Relaxed crystal structures

KNaS (P-62m), relaxed in r2SCAN:
{"group": "P-62m", "cell": {"a": 7.529, "c": 4.602}, "sites": [["S", "1a", 0, 0, 0], ["S", "2d", "1/3", "2/3", 0.5], ["K", "3f", 0.5751, 0, 0], ["Na", "3g", 0.2575, 0, 0.5]]}

NaTlS2 (I-42d), relaxed in r2SCAN:
{"group": "I-42d", "cell": {"a": 6.508, "c": 10.544}, "sites": [["Tl", "4a", 0, 0, 0], ["Na", "4b", 0, 0, 0.5], ["S", "8d", 0.2217, 0.25, 0.125]]}

Na2TlInS4 (I-4), relaxed in r2SCAN:
{"group": "I-4", "cell": {"a": 6.494, "c": 10.318}, "sites": [["In", "2a", 0, 0, 0], ["Tl", "2c", 0, 0.5, 0.25], ["Na", "2b", 0, 0, 0.5], ["Na", "2d", 0, 0.5, 0.75], ["S", "8g", 0.2169, 0.2449, 0.1221]]}

Na5TlS4 (I-42d), relaxed in r2SCAN:
{"group": "I-42d", "cell": {"a": 12.377, "c": 7.004}, "sites": [["Tl", "4a", 0, 0, 0], ["Na", "4b", 0, 0, 0.5], ["Na", "8d", 0.0206, 0.25, 0.125], ["Na", "8d", 0.7569, 0.25, 0.125], ["S", "16e", 0.1571, 0.0807, 0.1864]]}

Ca3P2 (I-42d), no spin, relaxed in r2SCAN:
{"group": "I-42d", "cell": {"a": 10.677, "c": 9.491}, "sites": [["Ca", "4a", 0, 0, 0], ["Ca", "4b", 0, 0, 0.5], ["Ca", "8d", 0.0592, 0.25, 0.125], ["Ca", "8d", 0.725, 0.25, 0.125], ["P", "16e", 0.2303, 0.047, 0.1396]]}

Na2PbCdS4 (I-4), relaxed in r2SCAN:
{"group": "I-4", "cell": {"a": 6.508, "c": 10.423}, "sites": [["Pb", "2a", 0, 0, 0], ["Cd", "2c", 0, 0.5, 0.25], ["Na", "2b", 0, 0, 0.5], ["Na", "2d", 0, 0.5, 0.75], ["S", "8g", 0.2177, 0.2425, 0.1276]]}

NaTlS2 (I-42d), relaxed in PBEsol:
{"group": "I-42d", "cell": {"a": 6.477, "c": 10.541}, "sites": [["Tl", "4a", 0, 0, 0], ["Na", "4b", 0, 0, 0.5], ["S", "8d", 0.2212, 0.25, 0.125]]}

Na2TlGaS4 (I-4), relaxed in r2SCAN:
{"group": "I-4", "cell": {"a": 6.419, "c": 9.823}, "sites": [["Ga", "2a", 0, 0, 0], ["Tl", "2c", 0, 0.5, 0.25], ["Na", "2b", 0, 0, 0.5], ["Na", "2d", 0, 0.5, 0.75], ["S", "8g", 0.2045, 0.2298, 0.1159]]}
